Relaxed point defects in Zn5Mg3Pt4O16 (P2)

Each is one defect in a periodic cell, named by the atoms that it adds and removes. Nearby atoms may have rearranged, and its site needn't be the most stable one. Unless it was free, the lattice is the bulk crystal's, which may come from another functional.

Mg in place of one O atom (Mg13O63Pt16Zn20, charge +2), loosely relaxed in r2SCAN:
112
Lattice="0 12.0089 0 -6.0161 6.0045 -8.5191 -6.0395 6.0045 8.5147" pbc="T T T"
O -6.127 13.52 -6.464
O -6.109 7.556 -6.446
Pt -7.504 9.003 -6.382
Mg -7.497 12.016 -6.394
Pt -7.485 14.99 -6.415
Mg -7.37 18.005 -6.371
O -6.14 10.469 -6.331
O -6.085 16.439 -6.322
Zn -4.514 7.519 -5.298
Zn -4.526 13.475 -5.336
O -7.511 15.128 -4.367
O -7.558 9.158 -4.346
Mg -6.024 10.542 -4.252
O -7.55 11.903 -4.321
Pt -8.977 16.531 -4.26
Mg -5.99 16.536 -4.279
O -7.508 17.904 -4.317
O -4.467 5.878 -4.223
O -4.546 9.154 -4.168
Pt -3.032 10.519 -4.244
O -4.509 11.89 -4.169
O -4.486 15.107 -4.167
Zn -7.502 7.496 -3.201
Zn -7.535 13.503 -3.197
O -3.125 4.442 -2.265
O -9.263 10.541 -2.275
Mg -4.558 5.933 -2.186
O -3.145 10.45 -2.205
O -5.92 16.431 -2.227
O -9.179 16.506 -2.245
O -3.119 7.442 -2.098
O -5.902 7.453 -2.059
Mg -4.55 11.988 -2.144
O -5.913 13.498 -2.075
Pt -4.539 14.972 -2.143
O -9.18 19.525 -2.068
Pt -4.48 8.897 -1.998
O -9.185 13.519 -2.04
O -3.142 13.471 -2.003
O -5.888 10.429 -1.934
Zn -7.748 10.561 -1.162
Zn -1.504 4.487 -1.082
Zn -1.498 10.497 -1.061
Zn -7.523 16.467 -1.114
O -4.432 6.002 -0.149
Zn -6.011 7.179 -0.064
Pt -3.055 7.486 -0.105
O -10.494 12.066 -0.103
O -4.506 14.843 -0.116
O -10.534 14.882 -0.132
O -10.463 18.093 -0.082
O -10.508 20.865 -0.139
Zn -0.001 1.368 -0.002
Zn -0.019 7.353 -0.019
Zn -6.075 13.435 -0.043
Pt -3.019 13.441 0.017
Pt -9.063 13.475 -0.015
Pt -9.02 19.467 -0.038
O -1.578 2.844 0.112
O -1.578 6.048 0.097
O -7.455 8.915 0.058
O -1.546 8.865 0.081
Mg -5.492 10.134 0.081
O -4.499 11.982 0.073
O -7.605 12.067 0.062
O -1.561 12.069 0.102
O -7.584 14.881 0.105
O -7.621 18.027 0.07
Zn -10.561 22.487 1.046
Zn -10.562 16.489 1.081
Zn -4.527 16.479 1.064
O -6.1 7.545 1.965
O -2.918 7.538 1.954
O -6.104 10.472 1.997
Zn -4.431 11.553 2.012
O -8.93 13.523 2.014
O -8.895 19.52 1.994
Pt -7.508 8.98 2.087
Mg -7.549 12.012 2.113
O -6.128 13.514 2.068
O -2.912 13.479 2.051
Pt -7.52 15.009 2.128
Mg -7.483 17.995 2.122
O -2.895 4.488 2.232
O -8.911 10.465 2.203
O -8.921 16.49 2.244
O -6.127 16.47 2.195
O -2.803 10.525 2.261
Zn -4.505 7.522 3.147
Zn -4.558 13.75 3.216
O -7.543 9.103 4.11
O -7.551 11.871 4.136
O -4.493 11.885 4.09
O -7.555 15.14 4.15
Pt -3.044 4.577 4.24
Pt -9.041 10.506 4.227
O -7.603 17.922 4.174
O -4.519 5.947 4.299
O -4.504 9.156 4.333
Mg -6.064 10.514 4.265
Mg -6.075 16.619 4.257
O -4.569 15.234 4.369
Zn -7.511 13.479 5.258
Zn -7.557 19.495 5.317
O -5.935 10.496 6.292
O -5.963 16.491 6.31
Mg -4.644 6.039 6.36
O -5.96 7.566 6.438
Pt -4.565 9.014 6.369
Mg -4.577 12.001 6.379
O -5.923 13.515 6.404
Pt -4.593 15.019 6.376

Mg in place of one O atom (Mg13O63Pt16Zn20, charge +4), loosely relaxed in r2SCAN:
112
Lattice="0 12.0089 0 -6.0161 6.0045 -8.5191 -6.0395 6.0045 8.5147" pbc="T T T"
Zn -6.002 7.323 -8.403
O -6.075 13.583 -6.452
O -6.148 7.559 -6.372
Pt -7.517 9.026 -6.384
Mg -7.407 12.032 -6.39
Pt -7.45 15.045 -6.421
Mg -7.504 18.01 -6.364
O -6.124 10.477 -6.314
O -6.11 16.526 -6.311
Zn -4.494 7.453 -5.346
Zn -4.508 13.515 -5.315
O -7.591 9.196 -4.374
O -7.621 11.948 -4.36
O -7.542 15.139 -4.392
Pt -3.041 10.531 -4.277
Mg -6.061 10.621 -4.262
Mg -6.035 16.563 -4.267
O -7.619 17.881 -4.317
O -4.449 5.872 -4.205
O -4.496 9.135 -4.171
O -4.477 11.916 -4.191
O -4.516 15.133 -4.146
Zn -7.542 13.519 -3.207
Zn -7.591 19.505 -3.224
Zn -1.626 2.601 -2.291
O -9.184 10.472 -2.257
O -9.212 16.438 -2.252
O -3.079 4.402 -2.234
Mg -4.573 5.981 -2.152
O -5.932 7.528 -2.178
Pt -4.571 8.999 -2.176
O -5.942 10.47 -2.23
O -3.162 10.503 -2.247
O -5.936 16.488 -2.222
O -3.168 7.502 -2.069
Mg -4.594 12.001 -2.123
O -5.959 13.539 -2.074
Pt -4.603 15 -2.119
O -9.203 13.486 -2.044
O -3.192 13.526 -1.978
O -9.198 19.506 -2.026
Zn -7.532 10.462 -1.092
Zn -1.516 10.53 -1.087
Zn -7.543 16.419 -1.144
Zn -1.483 4.65 -0.919
Zn -6.059 7.363 -0.153
O -4.534 8.854 -0.17
O -4.474 6.103 -0.081
Pt -3.005 7.5 -0.054
O -10.521 12.046 -0.083
O -4.487 12.061 -0.059
O -10.56 14.834 -0.13
O -4.553 14.867 -0.092
O -10.503 18.044 -0.108
O -7.58 18.062 -0.057
O -10.51 20.865 -0.126
Zn -6.063 13.346 -0.008
Pt -9.063 13.429 -0.018
Pt -3.064 13.458 0.044
Zn -12.02 19.44 -0.004
Pt -9.052 19.434 -0.017
O -1.552 2.869 0.083
O -1.533 6.173 0.11
O -7.542 8.81 0.136
O -1.522 8.91 0.072
O -7.622 12.038 0.06
O -1.584 12.101 0.096
O -7.595 14.846 0.105
Zn -4.549 10.468 1.062
Zn -10.588 16.473 1.054
Zn -4.552 16.499 1.054
Zn -10.573 22.467 1.076
O -2.763 7.527 1.928
Mg -7.508 17.894 1.863
O -8.919 13.478 2.001
O -8.887 19.427 2.035
Pt -7.517 8.939 2.145
Mg -7.49 11.961 2.099
O -6.167 13.516 2.076
O -2.896 13.527 2.052
Pt -7.534 14.973 2.122
O -2.904 4.527 2.208
O -8.905 10.435 2.21
O -6.147 10.415 2.188
O -2.899 10.479 2.219
O -8.928 16.473 2.224
O -6.18 16.462 2.236
O -6.211 7.381 2.394
Zn -4.242 7.415 2.99
Zn -4.542 13.429 3.172
O -7.584 15.124 4.142
Pt -3.06 4.558 4.239
O -7.514 9.051 4.204
Pt -9.045 10.509 4.235
Pt -3.049 10.498 4.24
Mg -6.037 10.599 4.208
O -7.585 11.886 4.156
Mg -5.942 16.299 4.223
O -4.668 5.962 4.296
O -4.585 9.018 4.323
O -4.517 11.866 4.336
O -4.449 15.057 4.348
Mg -6.17 7.51 4.386
Zn -7.55 13.466 5.309
O -5.976 16.469 6.244
O -6.018 7.52 6.342
O -6.054 10.351 6.294
Mg -4.594 5.931 6.428
Pt -4.577 8.962 6.38
Mg -4.616 11.97 6.374
O -5.943 13.509 6.421
Pt -4.572 14.982 6.37

Mg in place of one O atom (Mg13O63Pt16Zn20, charge -2), loosely relaxed in r2SCAN:
112
Lattice="0 12.0089 0 -6.0161 6.0045 -8.5191 -6.0395 6.0045 8.5147" pbc="T T T"
O -6.084 7.545 -6.463
Pt -7.477 9.003 -6.397
O -6.17 13.521 -6.448
Pt -7.47 15.01 -6.382
Mg -7.346 18.02 -6.408
O -6.127 10.461 -6.293
O -6.069 16.47 -6.334
Zn -4.432 7.531 -5.352
Zn -4.566 13.451 -5.34
O -7.564 9.133 -4.368
O -4.477 9.162 -4.387
O -7.557 11.889 -4.357
Pt -9.041 10.547 -4.252
Pt -3.032 10.515 -4.265
O -7.491 15.158 -4.343
Mg -5.971 16.586 -4.282
O -7.508 17.933 -4.344
O -4.451 5.919 -4.222
Mg -5.995 10.495 -4.243
O -4.513 11.882 -4.17
O -4.484 15.147 -4.202
Pt -8.973 16.561 -4.249
Zn -7.524 13.474 -3.238
Zn -7.556 19.519 -3.196
O -3.107 4.5 -2.271
Mg -4.521 6.05 -2.165
O -9.211 10.497 -2.226
O -6.034 10.537 -2.183
O -3.201 10.507 -2.223
Mg -4.602 11.999 -2.177
Pt -4.524 15.041 -2.18
O -9.147 16.491 -2.242
O -5.904 16.508 -2.229
O -5.983 7.5 -2.08
O -5.913 13.577 -2.134
O -3.115 13.56 -2.089
O -9.201 19.539 -2.072
O -3.209 7.584 -1.965
O -9.153 13.487 -2.044
Pt -4.664 9.064 -1.912
Zn -1.42 4.471 -1.129
Zn -7.591 10.431 -1.064
Zn -1.571 10.471 -1.089
Zn -7.508 16.418 -1.119
Zn -6.152 7.102 -0.167
O -4.417 12.171 -0.189
O -4.455 14.919 -0.159
O -10.563 17.989 -0.168
O -4.504 6.036 -0.097
O -10.466 12.044 -0.087
Zn -6.032 13.402 -0.09
Pt -2.951 13.533 -0.086
O -10.483 14.862 -0.13
O -10.581 20.806 -0.116
Zn -0.117 7.285 -0.047
O -1.547 12.09 0.047
Zn -12.01 13.38 -0.017
Pt -9.01 13.435 -0.012
Pt -9.128 19.359 -0.009
O -1.455 2.861 0.102
O -1.428 5.872 0.089
Pt -3.163 7.578 0.074
O -7.61 8.775 0.081
O -1.577 8.9 0.135
O -7.558 12.046 0.057
O -7.524 14.837 0.097
O -7.694 17.944 0.08
Mg -5.099 9.27 0.907
Zn -10.553 16.52 1.117
Zn -4.533 16.509 1.073
Zn -10.52 22.441 1.055
Zn -4.23 11.741 1.663
O -6.011 7.608 1.918
O -9.241 19.019 1.932
O -8.83 13.447 1.997
O -6.043 13.525 2.048
O -2.907 13.465 1.983
Mg -1.474 5.975 2.062
O -2.893 7.54 2.106
Pt -7.56 8.959 2.096
O -5.705 10.722 2.116
Mg -7.381 11.927 2.082
Pt -7.471 14.977 2.127
Mg -7.537 18.024 2.141
O -2.898 4.471 2.245
O -8.906 10.501 2.201
O -8.883 16.416 2.23
O -6.132 16.497 2.212
O -2.79 10.554 2.262
Zn -4.505 7.458 3.24
Zn -4.563 13.627 3.318
O -7.505 9.166 4.132
Pt -9.013 10.547 4.218
Mg -5.979 10.552 4.157
O -7.528 11.916 4.152
O -7.547 15.127 4.151
O -7.56 17.941 4.187
O -4.463 9.143 4.338
O -4.422 11.95 4.324
Mg -6.083 16.598 4.277
O -4.514 5.899 4.356
O -4.56 15.208 4.384
Zn -7.517 7.539 5.261
Zn -7.649 13.5 5.351
O -5.902 10.446 6.208
O -5.978 16.487 6.333
Mg -4.608 5.991 6.397
O -5.916 7.541 6.415
Pt -4.529 8.997 6.362
Mg -4.609 12.001 6.352
O -5.968 13.534 6.394
Pt -4.601 15.008 6.398

Mg in place of one O atom (Mg13O63Pt16Zn20, charge -4), loosely relaxed in r2SCAN:
112
Lattice="0 12.0089 0 -6.0161 6.0045 -8.5191 -6.0395 6.0045 8.5147" pbc="T T T"
O -6.036 13.459 -6.56
O -6.137 7.512 -6.479
Pt -7.386 14.97 -6.492
Mg -7.448 17.915 -6.465
O -6.159 10.502 -6.385
O -5.977 16.427 -6.242
Zn -4.553 7.568 -5.258
Zn -4.527 13.544 -5.331
O -7.542 9.138 -4.391
O -7.573 11.954 -4.393
O -7.581 17.875 -4.415
Mg -6.017 10.604 -4.319
Pt -3.016 4.597 -4.207
O -4.54 5.906 -4.206
O -4.534 9.238 -4.193
O -4.542 12.004 -4.173
O -4.466 15.152 -4.151
Pt -9.026 16.497 -4.247
Mg -6.077 16.508 -4.237
Pt -2.993 10.671 -4.006
O -7.573 15.169 -4.032
Zn -7.562 19.445 -3.263
Zn -7.599 13.496 -3.164
O -9.131 10.512 -2.261
O -6.039 10.594 -2.258
O -3.228 4.539 -2.202
O -3.361 7.475 -2.158
Pt -4.605 9.141 -2.172
Mg -4.769 12.115 -2.219
O -9.203 16.478 -2.208
O -5.997 16.536 -2.217
Mg -4.727 6.037 -2.124
Pt -4.658 15.073 -2.092
O -6.198 7.3 -2.019
O -9.218 13.479 -1.978
O -6.02 13.59 -1.992
O -3.233 13.561 -2.045
O -9.16 19.469 -2.021
Mg -2.606 10.691 -1.169
Zn -1.554 4.462 -1.105
Zn -7.519 10.549 -1.04
Zn -7.522 16.498 -1.029
O -1.798 8.886 -0.926
O -4.242 11.811 -0.256
Pt -3.077 7.511 -0.165
Zn -0.353 9.888 -0.195
O -5.017 15.204 -0.153
Zn -0.161 1.221 -0.061
Zn -6.087 7.394 -0.06
O -4.547 8.909 -0.13
O -10.468 12.041 -0.077
O -10.606 14.808 -0.109
O -10.474 18.05 -0.115
O -10.52 20.955 -0.146
O -4.513 6.12 0.019
O -1.621 6.09 -0.038
O -1.229 11.544 0.038
Pt -9.069 13.473 0.042
Pt -3.023 13.454 -0.038
Pt -9.048 19.47 0.011
O -1.565 2.89 0.088
O -7.552 12.125 0.148
Zn -5.966 13.494 0.094
O -7.638 18.078 0.145
O -7.598 8.918 0.152
O -7.656 14.894 0.164
Zn -10.542 16.443 1.063
Zn -4.6 16.549 1.119
Zn -4.522 10.433 1.15
Zn -10.419 10.62 1.218
O -2.855 7.561 1.876
O -2.839 13.456 2.014
O -8.913 16.499 2.043
O -8.913 19.573 2.044
Pt -1.488 2.987 2.099
Mg -1.485 6.034 2.054
O -6.15 7.554 2.081
O -8.939 13.534 2.07
O -6.105 13.565 2.142
O -2.896 4.5 2.205
Pt -7.492 9.035 2.171
O -2.848 10.419 2.25
O -6.119 10.515 2.25
Mg -7.445 12.091 2.218
Pt -7.553 15.06 2.186
Mg -7.555 18.003 2.193
O -8.829 10.575 2.296
O -6.172 16.525 2.291
Zn -4.47 7.522 3.117
Zn -4.454 13.492 3.174
Pt -3.002 4.555 4.227
O -7.532 9.21 4.203
O -7.565 15.236 4.229
O -7.536 18.028 4.249
O -4.467 5.943 4.302
Mg -6.036 10.621 4.294
O -4.496 11.91 4.298
O -7.58 11.995 4.282
O -4.481 15.151 4.32
Mg -6.06 16.619 4.309
O -4.542 9.122 4.371
Zn -7.609 7.575 5.364
Zn -7.606 13.683 5.498
O -5.951 10.469 6.328
Pt -4.487 14.988 6.325
O -5.83 16.457 6.32
Mg -4.583 5.995 6.381
O -5.964 7.513 6.444
Pt -4.588 8.978 6.403
Mg -4.55 11.976 6.354
O -5.838 13.502 6.395
Zn -6.063 13.247 8.452

Mg in place of one O atom (Mg13O63Pt16Zn20, charge +1, atomic moments summing to 1 μB), loosely relaxed in r2SCAN:
112
Lattice="0 12.0089 0 -6.0161 6.0045 -8.5191 -6.0395 6.0045 8.5147" pbc="T T T"
O -6.114 7.536 -6.459
O -6.118 13.523 -6.452
Pt -7.502 8.99 -6.385
Mg -7.478 11.995 -6.419
Pt -7.477 14.986 -6.395
Mg -7.373 17.995 -6.38
O -6.138 10.449 -6.32
O -6.077 16.445 -6.315
Zn -4.504 7.52 -5.314
Zn -4.52 13.483 -5.336
O -7.562 9.148 -4.351
O -4.515 9.167 -4.303
Mg -6.009 10.519 -4.255
Pt -3.032 10.525 -4.267
O -7.543 11.891 -4.325
O -7.503 15.136 -4.343
Pt -8.976 16.53 -4.254
Mg -5.985 16.552 -4.268
O -7.511 17.906 -4.321
O -4.462 5.888 -4.213
O -4.509 11.896 -4.188
O -4.485 15.118 -4.164
Zn -7.509 7.495 -3.197
Zn -7.532 13.49 -3.205
O -3.12 4.449 -2.263
O -9.272 10.537 -2.271
Mg -4.545 5.97 -2.16
O -3.172 10.465 -2.23
Mg -4.56 11.995 -2.164
O -5.909 16.449 -2.219
O -9.174 16.506 -2.24
O -5.939 7.457 -2.054
O -5.912 13.511 -2.078
Pt -4.537 14.984 -2.141
O -9.191 19.522 -2.068
O -3.156 7.486 -2.049
Pt -4.551 8.944 -1.99
O -5.942 10.48 -1.971
O -9.182 13.508 -2.045
O -3.144 13.476 -2.011
Zn -7.755 10.566 -1.159
Zn -1.479 4.472 -1.083
Zn -1.535 10.466 -1.075
Zn -7.513 16.484 -1.105
O -4.441 5.993 -0.119
Zn -5.977 7.21 -0.056
O -10.49 12.06 -0.105
O -4.504 14.84 -0.114
O -10.535 14.877 -0.138
O -10.452 18.09 -0.081
O -10.522 20.853 -0.139
Zn -0.047 7.328 -0.03
Pt -3.079 7.507 -0.029
Zn -6.074 13.433 -0.048
Pt -3.022 13.429 0.008
Pt -9.061 13.472 -0.02
Pt -9.018 19.469 -0.037
O -1.578 2.818 0.108
O -1.46 5.953 0.1
O -7.467 8.927 0.063
O -1.541 8.873 0.111
Mg -5.475 10.124 0.066
O -4.51 11.977 0.065
O -7.605 12.071 0.066
O -1.568 12.05 0.089
O -7.582 14.881 0.098
O -7.604 18.047 0.071
Zn -10.564 22.476 1.042
Zn -10.576 16.487 1.084
Zn -4.522 16.478 1.069
O -2.887 7.518 2.019
O -6.099 7.553 1.981
O -6.105 10.48 1.997
Zn -4.427 11.546 2.005
O -8.921 13.517 2
O -2.918 13.464 2.043
O -8.89 19.527 1.994
Pt -7.508 8.987 2.089
Mg -7.546 12.016 2.117
O -6.125 13.512 2.066
Pt -7.518 15.01 2.122
Mg -7.472 18.002 2.123
O -2.891 4.475 2.236
O -8.912 10.472 2.203
O -8.907 16.497 2.221
O -6.125 16.467 2.2
O -2.802 10.521 2.269
Zn -4.497 7.516 3.156
Zn -4.559 13.746 3.217
O -7.54 9.113 4.114
O -7.555 11.889 4.147
O -4.49 11.886 4.088
O -7.558 15.139 4.144
Pt -3.04 4.572 4.242
Pt -9.04 10.516 4.231
O -7.588 17.937 4.174
O -4.52 5.937 4.304
O -4.502 9.158 4.33
Mg -6.064 10.524 4.26
Mg -6.082 16.616 4.26
O -4.572 15.232 4.369
Zn -7.573 13.495 5.305
Zn -7.555 19.499 5.314
O -5.921 10.483 6.27
O -5.976 16.486 6.312
Mg -4.648 6.031 6.359
O -5.956 7.564 6.432
Pt -4.557 9.009 6.363
Mg -4.586 11.998 6.385
O -5.931 13.514 6.393
Pt -4.603 15.015 6.377
Zn -6.043 7.36 8.507

Mg in place of one O atom (Mg13O63Pt16Zn20, charge +3, atomic moments summing to 0.8 μB), loosely relaxed in r2SCAN:
112
Lattice="0 12.0089 0 -6.0161 6.0045 -8.5191 -6.0395 6.0045 8.5147" pbc="T T T"
Zn -6.002 7.321 -8.394
O -6.077 13.582 -6.454
O -6.16 7.545 -6.379
Pt -7.525 9.024 -6.384
Mg -7.406 12.029 -6.386
Pt -7.454 15.045 -6.419
Mg -7.505 18.008 -6.369
O -6.131 10.477 -6.33
O -6.111 16.521 -6.313
Zn -4.504 7.478 -5.32
Zn -4.505 13.506 -5.312
O -7.597 9.197 -4.374
O -7.61 11.937 -4.357
O -7.542 15.135 -4.388
Mg -6.023 10.601 -4.275
Mg -6.035 16.563 -4.267
O -7.619 17.879 -4.32
O -4.454 5.864 -4.205
O -4.575 9.1 -4.176
O -4.465 11.926 -4.194
O -4.521 15.133 -4.147
Zn -7.536 13.51 -3.208
Zn -7.58 19.507 -3.23
Zn -1.625 2.596 -2.292
O -9.184 10.471 -2.258
O -3.151 10.502 -2.252
O -3.081 4.401 -2.233
Mg -4.577 5.99 -2.157
O -5.934 7.531 -2.176
Pt -4.562 9.006 -2.183
O -5.942 10.473 -2.231
O -9.21 16.441 -2.248
O -5.94 16.489 -2.219
O -3.166 7.504 -2.066
Mg -4.585 11.994 -2.142
O -5.959 13.538 -2.072
Pt -4.604 15 -2.118
O -9.2 13.481 -2.047
O -3.193 13.529 -1.978
O -9.194 19.501 -2.036
Zn -7.524 10.465 -1.1
Zn -1.523 10.526 -1.096
Zn -7.542 16.425 -1.131
Zn -1.481 4.646 -0.914
Zn -6.052 7.376 -0.152
O -4.469 6.104 -0.085
Pt -3.004 7.506 -0.056
O -4.526 8.856 -0.147
O -10.52 12.045 -0.084
O -4.487 12.058 -0.07
O -10.559 14.835 -0.13
O -4.555 14.869 -0.092
O -10.5 18.043 -0.108
O -10.51 20.87 -0.126
Zn -6.063 13.34 -0.002
Pt -9.06 13.431 -0.016
Pt -3.068 13.458 0.044
O -7.576 18.071 -0.042
Zn -12.018 19.436 -0.005
Pt -9.051 19.442 -0.024
O -1.554 2.866 0.083
O -1.534 6.17 0.11
O -7.545 8.819 0.131
O -1.518 8.909 0.076
O -7.625 12.032 0.063
O -1.588 12.097 0.09
O -7.593 14.843 0.094
Zn -4.545 10.468 1.057
Zn -10.572 16.472 1.071
Zn -4.558 16.501 1.058
Zn -10.57 22.469 1.078
O -2.768 7.524 1.935
Mg -7.524 17.888 1.894
O -8.928 13.477 2.002
O -8.893 19.443 2.024
Pt -7.519 8.947 2.139
Mg -7.491 11.969 2.106
O -6.157 13.501 2.076
O -2.901 13.521 2.053
Pt -7.534 14.965 2.115
O -2.908 4.534 2.208
O -8.905 10.441 2.213
O -6.144 10.42 2.19
O -2.901 10.48 2.223
O -8.918 16.479 2.204
O -6.169 16.463 2.226
O -6.209 7.386 2.385
Zn -4.253 7.423 2.995
Zn -4.548 13.435 3.178
O -7.568 15.114 4.134
Pt -3.06 4.556 4.236
O -7.51 9.05 4.202
Pt -9.05 10.506 4.237
Pt -3.046 10.493 4.243
Mg -6.037 10.596 4.208
O -7.583 11.881 4.163
Mg -5.979 16.318 4.224
Pt -9.012 16.588 4.242
O -4.666 5.963 4.299
O -4.586 9.021 4.325
O -4.516 11.865 4.34
O -4.468 15.071 4.348
Mg -6.216 7.457 4.38
Zn -7.558 13.48 5.3
O -6.013 7.521 6.342
O -6.05 10.347 6.295
O -5.968 16.467 6.254
Mg -4.591 5.929 6.43
Pt -4.566 8.961 6.379
Mg -4.614 11.973 6.377
O -5.944 13.509 6.418
Pt -4.568 14.979 6.371

Mg in place of one O atom (Mg13O63Pt16Zn20, charge -1, atomic moments summing to 1 μB), loosely relaxed in r2SCAN:
112
Lattice="0 12.0089 0 -6.0161 6.0045 -8.5191 -6.0395 6.0045 8.5147" pbc="T T T"
O -6.084 7.563 -6.455
O -6.182 13.523 -6.456
Pt -7.479 9.016 -6.391
Pt -7.489 15.014 -6.403
Mg -7.35 18.029 -6.405
O -6.13 10.48 -6.3
O -6.083 16.462 -6.345
Zn -4.444 7.534 -5.34
Zn -4.574 13.445 -5.339
O -7.56 9.141 -4.362
O -7.505 15.15 -4.369
O -4.507 9.153 -4.28
O -7.562 11.902 -4.342
Pt -8.98 16.559 -4.259
Mg -5.98 16.57 -4.296
O -7.512 17.929 -4.346
O -4.459 5.905 -4.241
Mg -6.011 10.52 -4.231
Pt -3.03 10.507 -4.249
Pt -9.041 10.551 -4.246
O -4.51 11.877 -4.156
O -4.486 15.137 -4.206
Zn -7.527 13.497 -3.224
Zn -7.547 19.517 -3.203
O -3.108 4.491 -2.275
O -9.153 16.493 -2.25
Mg -4.533 6.006 -2.198
O -9.197 10.498 -2.223
O -3.173 10.488 -2.208
Mg -4.582 11.994 -2.164
Pt -4.527 15.031 -2.186
O -5.917 16.487 -2.242
O -5.948 7.482 -2.092
O -5.967 10.479 -2.144
O -5.91 13.564 -2.132
O -3.11 13.559 -2.085
O -9.186 19.541 -2.069
O -3.172 7.526 -2.03
O -9.159 13.502 -2.041
Pt -4.586 9.002 -1.944
Zn -1.442 4.507 -1.113
Zn -7.572 10.428 -1.068
Zn -1.536 10.499 -1.079
Zn -7.517 16.404 -1.127
Zn -6.167 7.077 -0.179
O -4.403 12.183 -0.183
O -4.456 14.925 -0.163
O -10.576 17.996 -0.162
O -4.496 6.033 -0.134
O -10.472 12.05 -0.081
Zn -6.033 13.407 -0.084
Pt -2.95 13.548 -0.085
O -10.484 14.869 -0.125
O -10.561 20.817 -0.114
Zn -0.083 7.312 -0.029
Pt -3.139 7.548 -0.02
Zn -12.011 13.393 -0.014
Pt -9.017 13.438 -0.013
Pt -9.126 19.358 -0.007
O -1.458 2.895 0.108
O -1.539 5.976 0.094
O -7.591 8.758 0.073
O -1.582 8.894 0.103
O -7.561 12.047 0.052
O -1.543 12.109 0.055
O -7.529 14.837 0.103
O -7.704 17.929 0.081
Mg -5.124 9.25 0.989
Zn -10.546 16.521 1.115
Zn -4.536 16.509 1.071
Zn -10.519 22.451 1.06
Zn -4.24 11.747 1.662
O -6.001 7.592 1.915
O -9.245 19.019 1.936
O -2.935 7.562 2.033
O -8.841 13.457 2.003
O -6.05 13.533 2.049
O -2.904 13.482 1.985
Mg -1.489 5.995 2.096
Pt -7.558 8.942 2.091
O -5.714 10.733 2.125
Mg -7.388 11.929 2.08
Pt -7.476 14.983 2.133
Mg -7.545 18.013 2.141
O -2.902 4.484 2.248
O -8.9 10.487 2.198
O -2.806 10.552 2.248
O -8.903 16.408 2.248
O -6.132 16.499 2.208
Zn -4.502 7.457 3.251
Zn -4.561 13.628 3.315
O -7.507 9.159 4.126
O -7.53 11.905 4.141
Pt -9.014 10.536 4.211
Mg -5.987 10.555 4.169
O -7.543 15.129 4.153
O -7.573 17.927 4.188
O -4.473 9.146 4.341
O -4.426 11.951 4.327
Mg -6.076 16.597 4.276
O -4.511 5.902 4.359
O -4.552 15.207 4.387
Zn -7.518 7.537 5.261
Zn -7.584 13.491 5.309
O -5.915 10.462 6.234
O -5.963 16.489 6.333
Mg -4.603 5.997 6.402
O -5.922 7.544 6.42
Pt -4.54 9.003 6.37
Mg -4.597 12.005 6.353
O -5.955 13.537 6.408
Pt -4.587 15.012 6.401

Mg in place of one O atom (Mg13O63Pt16Zn20, charge -3, atomic moments summing to 1 μB), loosely relaxed in r2SCAN:
112
Lattice="0 12.0089 0 -6.0161 6.0045 -8.5191 -6.0395 6.0045 8.5147" pbc="T T T"
O -6.039 13.458 -6.552
O -6.151 7.515 -6.491
Pt -7.386 14.974 -6.495
Mg -7.446 17.92 -6.456
O -6.172 10.501 -6.399
O -5.976 16.428 -6.237
Zn -4.562 7.513 -5.313
Zn -4.529 13.538 -5.329
O -7.553 9.138 -4.399
O -7.593 11.962 -4.402
O -7.568 17.892 -4.389
Mg -6.06 10.607 -4.344
Pt -3.014 4.589 -4.207
O -4.538 5.902 -4.203
O -4.573 9.205 -4.242
O -4.568 11.971 -4.182
Pt -9.024 16.511 -4.241
Mg -6.072 16.504 -4.237
O -4.467 15.146 -4.15
Pt -3.061 10.601 -4.029
O -7.572 15.179 -4.037
Zn -7.546 19.467 -3.253
Zn -7.616 13.504 -3.175
O -9.126 10.51 -2.266
O -6.036 10.564 -2.284
O -3.223 4.535 -2.203
O -3.347 7.474 -2.187
Pt -4.62 9.102 -2.245
Mg -4.803 12.127 -2.227
O -9.194 16.478 -2.204
O -6.001 16.563 -2.214
Pt -10.487 20.988 -2.181
Mg -4.708 6.033 -2.12
O -3.255 13.558 -2.057
Pt -4.662 15.084 -2.096
O -6.1 7.459 -2.027
O -9.218 13.482 -1.975
O -6.037 13.607 -1.995
O -9.132 19.464 -2.013
Zn -1.548 4.462 -1.101
Mg -2.598 10.739 -1.102
Zn -7.518 10.544 -1.042
Zn -7.525 16.483 -1.027
O -1.825 8.922 -0.939
O -4.239 11.783 -0.284
Pt -3.071 7.521 -0.185
O -4.535 8.929 -0.191
Zn -0.351 9.88 -0.195
O -5.02 15.215 -0.154
Zn -0.147 1.233 -0.06
O -10.456 12.043 -0.076
Pt -3.039 13.442 -0.052
O -10.593 14.814 -0.101
O -10.449 18.041 -0.102
O -10.507 20.946 -0.137
O -4.508 6.124 0.001
O -1.619 6.103 -0.047
Zn -6.062 7.399 -0.014
Pt -9.062 13.471 0.044
Pt -9.035 19.47 0.017
O -1.585 2.882 0.081
O -1.199 11.556 0.05
O -7.542 12.124 0.138
Zn -5.977 13.512 0.091
O -7.612 18.084 0.135
O -7.582 8.915 0.156
O -7.665 14.911 0.183
Zn -4.521 10.428 1.149
Zn -10.535 16.446 1.08
Zn -4.61 16.559 1.12
Zn -10.419 10.618 1.218
O -2.861 7.575 1.853
Mg -1.498 6.038 2.043
O -2.851 13.451 2
Pt -1.507 2.987 2.088
O -6.145 7.553 2.101
O -8.934 13.53 2.069
O -6.116 13.575 2.138
O -8.917 16.52 2.132
O -8.905 19.568 2.051
O -2.908 4.501 2.201
Pt -7.489 9.038 2.177
O -6.112 10.51 2.248
Mg -7.441 12.083 2.213
Pt -7.556 15.059 2.2
Mg -7.537 18.014 2.207
O -2.845 10.427 2.252
O -8.828 10.569 2.296
O -6.176 16.525 2.309
Zn -4.454 7.526 3.128
Zn -4.457 13.494 3.173
Pt -3.014 4.556 4.22
O -7.531 9.201 4.206
O -7.588 15.209 4.242
O -4.481 5.94 4.304
Mg -6.03 10.618 4.298
O -4.496 11.918 4.303
O -7.575 11.984 4.278
O -4.486 15.146 4.33
Mg -6.07 16.602 4.327
O -7.602 17.968 4.295
O -4.529 9.128 4.374
Zn -7.613 19.576 5.365
Zn -7.575 13.648 5.498
O -5.945 10.473 6.333
O -5.821 16.442 6.333
Mg -4.581 5.993 6.385
O -5.964 7.516 6.439
Pt -4.586 8.983 6.405
Mg -4.54 11.975 6.362
O -5.827 13.501 6.42
Zn -6.042 13.237 8.469
